Relaxed structures: Fm-3m LiCl(100) on P21/m Zn3Mo2O9(10-2)

8 cells of LiCl(100) on 1 of Zn3Mo2O9(10-2), with [011] along [010]; the film is strained by −1.4% and −4.1% in the plane and +2.1% along its normal. The learned potential PET-MAD placed the film on the substrate, for up to three pairs of terminations. DFT then relaxed up to 6 Å on each side of the interface, with the rest of the substrate held and the rest of the film rigid, and the same atoms of each slab alone.

The interface (64 Cl, 64 Li, 20 Mo, 90 O and 30 Zn atoms), relaxed in r2SCAN+rVV10:
268
Lattice="7.0909 0 0 0 13.7823 0 0 0 56" pbc="T T F"
O 1.777 5.531 7.557
O 0.218 9.21 7.604
O 3.32 9.203 7.607
Zn 5.314 9.259 8.041
Mo 1.769 9.637 8.401
O 1.773 11.38 8.611
Mo 1.773 4.695 9.02
O 5.312 10.93 8.988
O 0.215 3.723 9.129
O 3.33 3.72 9.138
O 5.321 7.656 9.128
O 1.771 0.929 9.241
Zn 5.32 3.902 9.592
Zn 0.089 1.559 9.719
Zn 3.451 1.567 9.719
Zn 1.773 12.884 9.823
O 1.767 8.939 10.019
O 3.891 13.198 10.039
O 6.745 13.189 10.036
O 5.318 2.025 10.052
Mo 5.315 12.167 10.239
O 1.77 5.912 10.294
O 5.317 5.36 10.81
Mo 5.319 7.129 10.797
Zn 1.772 7.539 11.361
O 3.887 7.732 11.645
O 6.75 7.731 11.648
O 1.774 11.95 11.589
O 0.32 1.89 11.803
O 3.226 1.894 11.805
O 5.315 11.388 11.817
Zn 5.317 2.002 12.031
Mo 1.772 2.423 12.68
O 1.769 4.172 12.732
O 5.318 3.554 13.208
Mo 1.773 11.228 13.18
O 5.318 0.515 13.265
O 1.773 7.424 13.334
O 0.341 10.195 13.401
O 3.205 10.195 13.401
Zn 5.318 10.486 13.54
Zn 0 8.042 13.784
Zn 3.545 8.042 13.784
Zn 1.773 5.599 14.029
O 3.886 5.89 14.167
O 6.75 5.89 14.167
O 5.318 8.661 14.235
O 1.773 1.787 14.304
Mo 5.318 4.857 14.388
O 1.773 12.531 14.361
O 5.318 11.921 14.864
Mo 5.318 13.684 14.911
Zn 1.773 0.28 15.545
O 1.773 4.674 15.735
O 3.886 0.472 15.799
O 6.751 0.472 15.799
O 0.34 8.337 15.926
O 3.205 8.337 15.926
O 5.318 4.136 15.99
Zn 5.318 8.53 16.18
Mo 1.773 8.908 16.814
O 1.773 10.671 16.861
Mo 1.773 3.953 17.337
O 5.318 7.023 17.421
O 5.318 10.061 17.364
O 1.773 0.149 17.491
O 0.341 2.92 17.558
O 3.205 2.92 17.558
Zn 5.318 3.211 17.696
Zn 0 0.767 17.941
Zn 3.545 0.767 17.941
Zn 1.773 12.107 18.185
O 3.886 12.397 18.324
O 6.75 12.397 18.324
O 5.318 1.386 18.391
O 1.773 5.256 18.517
O 1.773 8.295 18.46
Mo 5.318 11.364 18.545
O 5.318 4.646 19.02
Mo 5.318 6.409 19.067
Zn 1.773 6.787 19.702
O 1.773 11.181 19.891
O 3.886 6.98 19.955
O 6.751 6.98 19.955
O 0.34 1.062 20.083
O 3.205 1.062 20.083
O 5.318 10.643 20.146
Zn 5.318 1.255 20.336
Mo 1.773 1.633 20.97
O 1.773 3.396 21.017
O 5.318 2.786 21.52
Mo 1.773 10.46 21.493
O 1.773 6.656 21.647
O 5.318 13.53 21.577
O 0.341 9.427 21.714
O 3.205 9.427 21.714
Zn 5.318 9.718 21.852
Zn 0 7.275 22.097
Zn 3.545 7.275 22.097
Zn 1.773 4.832 22.341
O 3.886 5.122 22.48
O 6.75 5.122 22.48
O 5.318 7.894 22.547
O 1.773 1.02 22.616
Mo 5.318 4.09 22.7
O 1.773 11.749 22.69
O 5.315 11.171 23.125
Mo 5.318 12.913 23.207
Zn 1.773 13.289 23.887
O 1.773 3.93 24.062
O 6.772 13.447 24.09
O 3.865 13.451 24.089
O 0.346 7.654 24.239
O 3.204 7.655 24.24
O 5.319 3.389 24.303
Zn 5.32 7.769 24.491
Mo 1.774 8.175 25.159
O 5.325 9.528 25.311
O 1.774 9.925 25.42
Mo 1.775 3.189 25.657
O 0.351 2.151 25.872
O 3.199 2.151 25.87
O 5.322 6.452 25.907
O 1.774 13.243 25.89
Zn 5.321 2.417 26.023
Zn 3.62 0.014 26.162
Zn 7.018 0.011 26.163
O 5.319 0.612 26.647
O 1.775 7.43 26.733
Mo 5.322 10.587 26.7
Zn 1.777 11.427 26.67
O 3.872 11.628 26.685
O 6.773 11.627 26.692
O 1.776 4.452 26.874
O 5.321 3.945 27.217
Mo 5.322 5.674 27.482
Zn 1.778 6.005 28.092
O 5.319 9.521 28.091
O 3.822 6.133 28.339
O 6.823 6.132 28.338
Cl 1.782 11.141 29.023
Li 3.856 9.448 29.529
Li 6.786 9.449 29.527
Cl 1.783 0.881 30.032
Cl 1.778 7.842 30.045
Cl 1.781 4.402 30.14
Cl 5.328 0.999 30.186
Li 3.688 6.177 30.337
Li 6.961 6.179 30.336
Cl 5.329 11.398 30.32
Li 3.622 13.08 30.309
Li 7.034 13.081 30.312
Li 0.006 2.674 30.375
Li 3.557 2.673 30.375
Cl 5.326 4.343 30.442
Cl 5.324 7.884 30.582
Li 5.327 0.951 32.776
Li 1.78 7.899 32.773
Li 5.327 11.222 32.779
Cl 0.05 13.009 32.802
Cl 3.515 13.008 32.801
Li 1.782 0.946 32.883
Cl 0.037 2.659 32.866
Cl 3.526 2.659 32.867
Li 1.781 4.442 32.923
Li 5.327 4.438 32.892
Cl 0.039 6.126 32.904
Cl 3.523 6.126 32.904
Cl 0.05 9.608 32.915
Cl 3.513 9.608 32.914
Li 5.326 7.92 32.952
Li 1.782 11.237 33.103
Cl 1.782 0.962 35.478
Cl 5.327 0.962 35.478
Li 0.009 2.685 35.478
Li 3.554 2.685 35.478
Cl 1.782 4.408 35.478
Cl 5.327 4.408 35.478
Li 0.009 6.131 35.478
Li 3.554 6.131 35.478
Cl 1.782 7.853 35.478
Cl 5.327 7.853 35.478
Li 0.009 9.576 35.478
Li 3.554 9.576 35.478
Cl 1.782 11.299 35.478
Cl 5.327 11.299 35.478
Li 0.009 13.022 35.478
Li 3.554 13.022 35.478
Li 1.782 0.962 38.073
Li 5.327 0.962 38.073
Cl 0.009 2.685 38.073
Cl 3.554 2.685 38.073
Li 1.782 4.408 38.073
Li 5.327 4.408 38.073
Cl 0.009 6.131 38.073
Cl 3.554 6.131 38.073
Li 1.782 7.853 38.073
Li 5.327 7.853 38.073
Cl 0.009 9.576 38.073
Cl 3.554 9.576 38.073
Li 1.782 11.299 38.073
Li 5.327 11.299 38.073
Cl 0.009 13.022 38.073
Cl 3.554 13.022 38.073
Cl 1.782 0.962 40.667
Cl 5.327 0.962 40.667
Li 0.009 2.685 40.667
Li 3.554 2.685 40.667
Cl 1.782 4.408 40.667
Cl 5.327 4.408 40.667
Li 0.009 6.131 40.667
Li 3.554 6.131 40.667
Cl 1.782 7.853 40.667
Cl 5.327 7.853 40.667
Li 0.009 9.576 40.667
Li 3.554 9.576 40.667
Cl 1.782 11.299 40.667
Cl 5.327 11.299 40.667
Li 0.009 13.022 40.667
Li 3.554 13.022 40.667
Li 1.782 0.962 43.262
Li 5.327 0.962 43.262
Cl 0.009 2.685 43.262
Cl 3.554 2.685 43.262
Li 1.782 4.408 43.262
Li 5.327 4.408 43.262
Cl 0.009 6.131 43.262
Cl 3.554 6.131 43.262
Li 1.782 7.853 43.262
Li 5.327 7.853 43.262
Cl 0.009 9.576 43.262
Cl 3.554 9.576 43.262
Li 1.782 11.299 43.262
Li 5.327 11.299 43.262
Cl 0.009 13.022 43.262
Cl 3.554 13.022 43.262
Cl 1.782 0.96 45.826
Cl 5.327 0.96 45.826
Cl 1.782 4.406 45.826
Cl 5.327 4.406 45.826
Cl 1.782 7.851 45.826
Cl 5.327 7.851 45.826
Cl 1.782 11.297 45.826
Cl 5.327 11.297 45.826
Li 0.014 2.688 45.894
Li 3.559 2.688 45.894
Li 0.014 6.134 45.894
Li 3.559 6.134 45.894
Li 0.014 9.579 45.894
Li 3.559 9.579 45.894
Li 0.014 13.025 45.894
Li 3.559 13.025 45.894
Li 1.783 0.963 48.281
Li 5.329 0.963 48.281
Li 1.783 4.408 48.281
Li 5.329 4.408 48.281
Li 1.783 7.854 48.281
Li 5.329 7.854 48.281
Li 1.783 11.3 48.281
Li 5.329 11.3 48.281
Cl 0.011 2.682 48.468
Cl 3.557 2.682 48.468
Cl 0.011 6.128 48.468
Cl 3.557 6.128 48.468
Cl 0.011 9.573 48.468
Cl 3.557 9.573 48.468
Cl 0.011 13.019 48.468
Cl 3.557 13.019 48.468

The strained slab of Fm-3m LiCl(100) alone (64 Cl and 64 Li atoms), relaxed in r2SCAN+rVV10:
128
Lattice="7.0909 0 0 0 13.7823 0 0 0 32" pbc="T T F"
Cl 1.784 0.96 6.899
Cl 5.328 0.958 6.899
Cl 1.786 4.405 6.902
Cl 5.332 4.406 6.9
Cl 1.786 7.851 6.902
Cl 5.329 7.851 6.901
Cl 1.784 11.294 6.902
Cl 5.331 11.296 6.9
Li 0.006 2.689 7.099
Li 3.553 2.687 7.1
Li 0.008 6.134 7.104
Li 3.557 6.134 7.101
Li 0.009 9.575 7.103
Li 3.56 9.575 7.101
Li 0.009 13.022 7.101
Li 3.551 13.022 7.1
Li 1.78 0.965 9.453
Li 5.326 0.964 9.457
Cl 0.012 2.684 9.546
Cl 3.556 2.684 9.547
Li 1.782 4.409 9.457
Li 5.328 4.408 9.461
Cl 0.011 6.129 9.549
Cl 3.557 6.13 9.548
Li 1.783 7.856 9.46
Li 5.327 7.856 9.484
Cl 0.012 9.576 9.548
Cl 3.555 9.576 9.549
Li 1.784 11.302 9.463
Li 5.326 11.301 9.456
Cl 0.011 13.021 9.546
Cl 3.557 13.021 9.546
Cl 1.783 0.963 12.111
Cl 5.329 0.963 12.111
Li 0.011 2.686 12.111
Li 3.556 2.686 12.111
Cl 1.783 4.408 12.111
Cl 5.329 4.408 12.111
Li 0.011 6.131 12.111
Li 3.556 6.131 12.111
Cl 1.783 7.854 12.111
Cl 5.329 7.854 12.111
Li 0.011 9.577 12.111
Li 3.556 9.577 12.111
Cl 1.783 11.299 12.111
Cl 5.329 11.299 12.111
Li 0.011 13.022 12.111
Li 3.556 13.022 12.111
Li 1.783 0.963 14.706
Li 5.329 0.963 14.706
Cl 0.011 2.686 14.706
Cl 3.556 2.686 14.706
Li 1.783 4.408 14.706
Li 5.329 4.408 14.706
Cl 0.011 6.131 14.706
Cl 3.556 6.131 14.706
Li 1.783 7.854 14.706
Li 5.329 7.854 14.706
Cl 0.011 9.577 14.706
Cl 3.556 9.577 14.706
Li 1.783 11.299 14.706
Li 5.329 11.299 14.706
Cl 0.011 13.022 14.706
Cl 3.556 13.022 14.706
Cl 1.783 0.963 17.301
Cl 5.329 0.963 17.301
Li 0.011 2.686 17.301
Li 3.556 2.686 17.301
Cl 1.783 4.408 17.301
Cl 5.329 4.408 17.301
Li 0.011 6.131 17.301
Li 3.556 6.131 17.301
Cl 1.783 7.854 17.301
Cl 5.329 7.854 17.301
Li 0.011 9.577 17.301
Li 3.556 9.577 17.301
Cl 1.783 11.299 17.301
Cl 5.329 11.299 17.301
Li 0.011 13.022 17.301
Li 3.556 13.022 17.301
Li 1.783 0.963 19.895
Li 5.329 0.963 19.895
Cl 0.011 2.686 19.895
Cl 3.556 2.686 19.895
Li 1.783 4.408 19.895
Li 5.329 4.408 19.895
Cl 0.011 6.131 19.895
Cl 3.556 6.131 19.895
Li 1.783 7.854 19.895
Li 5.329 7.854 19.895
Cl 0.011 9.577 19.895
Cl 3.556 9.577 19.895
Li 1.783 11.299 19.895
Li 5.329 11.299 19.895
Cl 0.011 13.022 19.895
Cl 3.556 13.022 19.895
Cl 1.784 0.961 22.459
Cl 5.329 0.961 22.459
Li 0.016 2.689 22.527
Li 3.561 2.689 22.527
Cl 1.784 4.406 22.459
Cl 5.329 4.406 22.459
Li 0.016 6.135 22.527
Li 3.561 6.135 22.527
Cl 1.784 7.852 22.459
Cl 5.329 7.852 22.459
Li 0.016 9.58 22.527
Li 3.561 9.58 22.527
Cl 1.784 11.297 22.459
Cl 5.329 11.297 22.459
Li 0.016 13.026 22.527
Li 3.561 13.026 22.527
Li 1.785 0.963 24.914
Li 5.33 0.963 24.914
Li 1.785 4.409 24.914
Li 5.33 4.409 24.914
Li 1.785 7.855 24.914
Li 5.33 7.855 24.914
Li 1.785 11.3 24.914
Li 5.33 11.3 24.914
Cl 0.013 2.683 25.101
Cl 3.558 2.683 25.101
Cl 0.013 6.128 25.101
Cl 3.558 6.128 25.101
Cl 0.013 9.574 25.101
Cl 3.558 9.574 25.101
Cl 0.013 13.019 25.101
Cl 3.558 13.019 25.101
